Relaxed surfaces of PrNiGe2 (Cmcm)

Miller indices refer to the conventional cell with roughly a = 4.3 Å, b = 16.7 Å, c = 4.2 Å. A slab's termination, or an adsorbate's site, needn't be the most stable one. Unless it was free, the lattice is the bulk crystal's, which may come from another functional.

A (131) slab with C added as an adsorbate (1 C, 12 Ge, 6 Ni and 6 Pr atoms), relaxed in RPBE with the first 13 atoms held:
25
Lattice="6.102 0 0 1.4994 9.6232 0 0 0 22.5244" pbc="T T F"
Ni 5.363 4.191 6.991
Ge 6.975 8.345 7.053
Ge 0.936 2.521 7.262
Ge 3.648 2.574 7.285
Pr 2.232 5.429 7.256
Ge 5.248 6.5 7.383
Pr 3.807 9.351 7.595
Ni 5.315 0.903 8.003
Ni 2.3 2.877 9.369
Ge 3.888 6.964 9.671
Pr 5.356 4.038 9.799
Ge 0.714 1.179 9.997
Ge 3.924 1.19 10.027
Pr 6.91 7.96 10.187
Ge 2.275 5.093 10.298
Ni 3.822 9.112 10.619
Ni 5.337 1.144 12.042
Pr 1.959 2.742 12.428
C 5.971 4.478 12.515
Ge 1.216 5.803 12.731
Pr 4.152 6.369 12.713
Ge 2.57 9.396 12.771
Ge 5.027 9.42 12.789
Ni 6.85 8.036 13.065
Ge 4.866 3.145 13.229

A (131) slab with C added as an adsorbate (1 C, 12 Ge, 6 Ni and 6 Pr atoms), relaxed in RPBE with the first 13 atoms held:
25
Lattice="6.102 0 0 1.4994 9.6232 0 0 0 22.5244" pbc="T T F"
Ni 5.363 4.191 6.991
Ge 6.975 8.345 7.053
Ge 0.936 2.521 7.262
Ge 3.648 2.574 7.285
Pr 2.232 5.429 7.256
Ge 5.248 6.5 7.383
Pr 3.807 9.351 7.595
Ni 5.315 0.903 8.003
Ni 2.3 2.877 9.369
Ge 3.888 6.964 9.671
Pr 5.356 4.038 9.799
Ge 0.714 1.179 9.997
Ge 3.924 1.19 10.027
Pr 6.868 7.939 10.262
Ge 2.267 5.008 10.376
Ni 3.831 9.128 10.7
Ni 5.452 1.593 11.971
Pr 2.417 2.485 12.453
C 4.162 9.329 12.604
Ge 0.949 5.398 12.701
Ge 2.225 9.455 12.727
Pr 3.94 6.707 12.786
Ge 5.267 3.682 13.029
Ni 6.978 7.644 13.214
Ge 5.669 9.552 13.795

A (131) slab (12 Ge, 6 Ni and 6 Pr atoms), relaxed in RPBE with the first 13 atoms held:
24
Lattice="6.102 0 0 1.4994 9.6232 0 0 0 22.5244" pbc="T T F"
Ni 5.363 4.191 6.991
Ge 6.975 8.345 7.053
Ge 0.936 2.521 7.262
Ge 3.648 2.574 7.285
Pr 2.232 5.429 7.256
Ge 5.248 6.5 7.383
Pr 3.807 9.351 7.595
Ni 5.315 0.903 8.003
Ni 2.3 2.877 9.369
Ge 3.888 6.964 9.671
Pr 5.356 4.038 9.799
Ge 0.714 1.179 9.997
Ge 3.924 1.19 10.027
Pr 6.884 7.956 10.228
Ge 2.252 5.027 10.355
Ni 3.84 9.116 10.658
Ni 5.427 1.453 12.023
Pr 2.333 2.637 12.428
Ge 0.89 5.495 12.637
Ge 2.496 9.414 12.746
Pr 3.912 6.56 12.765
Ge 5.201 9.472 12.769
Ge 5.273 3.637 12.971
Ni 6.88 7.803 13.033

A (131) slab (16 Ge, 8 Ni and 8 Pr atoms), relaxed in r2SCAN:
32
Lattice="6.0085 0 0 1.4322 9.4808 0 0 0 25.0741" pbc="T T F"
Ni 5.32 4.16 8.257
Ge 6.88 8.206 8.316
Ge 0.933 2.499 8.524
Ge 3.677 2.535 8.533
Pr 2.24 5.358 8.476
Ge 5.223 6.409 8.717
Pr 3.751 9.23 8.827
Ni 5.302 0.869 9.235
Ni 2.316 2.84 10.524
Ge 3.812 6.904 10.905
Pr 5.313 3.974 11.023
Ge 0.765 1.179 11.168
Ge 3.895 1.177 11.168
Pr 6.789 7.852 11.442
Ge 2.305 4.917 11.533
Ni 3.79 9.009 11.964
Ni 5.362 1.387 13.11
Ge 0.839 5.479 13.541
Pr 2.364 2.544 13.632
Ge 2.379 9.217 13.906
Ge 5.258 9.219 13.907
Pr 3.84 6.422 14.051
Ge 5.34 3.492 14.17
Ni 6.836 7.556 14.55
Ni 2.419 0.046 15.839
Pr 5.401 1.166 16.247
Ge 3.929 3.987 16.357
Ge 5.475 7.861 16.542
Pr 0.904 5.038 16.598
Ge 2.211 7.897 16.55
Ge 2.273 2.19 16.758
Ni 3.832 6.236 16.817

A (110) slab (12 Ge, 6 Ni and 6 Pr atoms), relaxed in r2SCAN:
24
Lattice="4.2155 0 0 0 8.612 0 0 0 27.1056" pbc="T T F"
Pr 1.054 6.757 8.019
Ge 3.162 4.524 8.245
Ni 1.054 3.562 8.757
Ge 1.054 1.238 8.885
Ge 3.162 8.519 9.636
Ni 3.162 6.226 10.156
Ge 1.054 5.114 10.495
Pr 3.162 2.803 10.986
Pr 1.054 7.957 11.948
Ge 3.162 5.647 12.504
Ni 1.054 4.556 12.803
Ge 1.054 2.279 13.307
Ge 3.162 0.913 13.799
Ni 3.162 7.249 14.303
Ge 1.054 6.158 14.601
Pr 3.162 3.847 15.157
Pr 1.054 0.389 16.12
Ge 3.162 6.69 16.61
Ni 1.054 5.579 16.949
Ge 1.054 3.286 17.47
Ge 3.162 1.955 18.22
Ni 3.162 8.243 18.349
Ge 1.054 7.281 18.86
Pr 3.162 5.048 19.087

A (001) slab (12 Ge, 6 Ni and 6 Pr atoms), relaxed in r2SCAN:
24
Lattice="4.2815 0 0 2.1407 8.3417 0 0 0 26.0988" pbc="T T F"
Ge 4.282 4.148 7.638
Ge 2.141 0.65 7.77
Pr 2.141 6.494 7.833
Ni 2.141 3.021 7.885
Pr 4.281 1.792 9.857
Ge 2.14 4.181 9.881
Ni 4.281 5.287 9.865
Ge 4.282 7.634 9.864
Ge 2.14 0.71 12.001
Ni 2.14 3.048 11.972
Ge 4.281 4.186 11.998
Pr 2.141 6.525 12.009
Pr 4.281 1.817 14.09
Ge 2.141 4.156 14.1
Ni 4.282 5.293 14.127
Ge 4.282 7.632 14.098
Ge 2.14 0.708 16.235
Ni 2.141 3.055 16.234
Ge 4.282 4.161 16.218
Pr 2.141 6.549 16.242
Ni 4.281 5.321 18.214
Pr 4.281 1.848 18.265
Ge 4.281 7.692 18.329
Ge 2.14 4.193 18.46

A (111) slab (32 Ge, 16 Ni and 16 Pr atoms), relaxed in r2SCAN:
64
Lattice="8.612 0 0 2.1285 11.8269 0 0 0 27.3858" pbc="T T F"
Ge 3.959 1.382 7.987
Ge 5.603 10.499 7.998
Ge 9.729 6.499 8.644
Ge 8.623 0.576 8.777
Pr 1.749 3.411 8.9
Pr 2.828 9.344 8.882
Ni 2.214 0.303 9.157
Ni 3.257 6.207 9.368
Ni 5.12 2.71 9.538
Ni 6.256 8.839 9.522
Ge 7.41 2.508 9.689
Pr 6.851 5.615 9.68
Ge 8.496 8.342 9.727
Pr 7.975 11.491 9.76
Ge 4.065 4.466 10.644
Ge 4.635 7.551 10.624
Ge 3.455 1.541 10.747
Ge 5.065 10.493 10.735
Ge 8.76 3.651 11.603
Ge 9.839 9.557 11.61
Pr 1.753 6.448 11.835
Pr 0.649 0.546 11.882
Ni 2.42 3.256 12.011
Ni 3.504 9.178 11.993
Ni 5.098 5.846 12.342
Ni 6.172 11.749 12.407
Pr 5.802 2.664 12.628
Pr 6.873 8.595 12.62
Ge 7.368 5.44 12.736
Ge 8.455 11.343 12.833
Ge 2.968 1.626 13.73
Ge 3.515 4.578 13.656
Ge 4.064 7.549 13.664
Ge 4.548 10.481 13.722
Ge 7.728 0.764 14.649
Ge 8.769 6.688 14.553
Pr 0.682 3.54 14.758
Pr 1.739 9.436 14.766
Ni 1.385 0.358 15.044
Ni 2.44 6.281 14.979
Ni 4.064 2.948 15.375
Ni 5.108 8.853 15.393
Pr 5.834 5.658 15.504
Pr 6.859 11.583 15.551
Ge 6.335 2.553 15.783
Ge 7.385 8.474 15.776
Ge 3.028 4.663 16.638
Ge 2.418 1.738 16.742
Ge 3.547 7.538 16.651
Ge 3.977 10.48 16.762
Pr 9.249 6.54 17.626
Pr 8.244 0.589 17.706
Ge 7.686 3.696 17.697
Ge 8.728 9.689 17.659
Ni 1.363 3.494 17.848
Ni 2.356 9.192 17.864
Ni 5.355 11.824 18.018
Ni 4.269 5.901 18.229
Pr 4.734 2.793 18.486
Pr 5.784 8.687 18.504
Ge 6.472 5.628 18.609
Ge 7.495 11.532 18.742
Ge 2.524 4.822 19.399
Ge 3.009 7.532 19.388
